Relaxed crystal structures

MnRhP (Pnma), relaxed in PBE:
{"group": "Pnma", "cell": {"a": 6.162, "b": 3.63, "c": 7.095}, "sites": [["Mn", "4c", 0.0275, 0.25, 0.164], ["Rh", "4c", 0.1475, 0.25, 0.5713], ["P", "4c", 0.2547, 0.25, 0.8788]]}

MnIrP (Pnma), relaxed in PBE:
{"group": "Pnma", "cell": {"a": 6.211, "b": 3.692, "c": 7.058}, "sites": [["Mn", "4c", 0.0278, 0.25, 0.1638], ["Ir", "4c", 0.1479, 0.25, 0.5725], ["P", "4c", 0.2553, 0.25, 0.8815]]}

FeCoSi (Pnma), relaxed in PBE:
{"group": "Pnma", "cell": {"a": 4.873, "b": 3.781, "c": 7.152}, "sites": [["Fe", "4c", 0.0441, 0.25, 0.2301], ["Co", "4c", 0.1817, 0.25, 0.5657], ["Si", "4c", 0.2035, 0.25, 0.897]]}
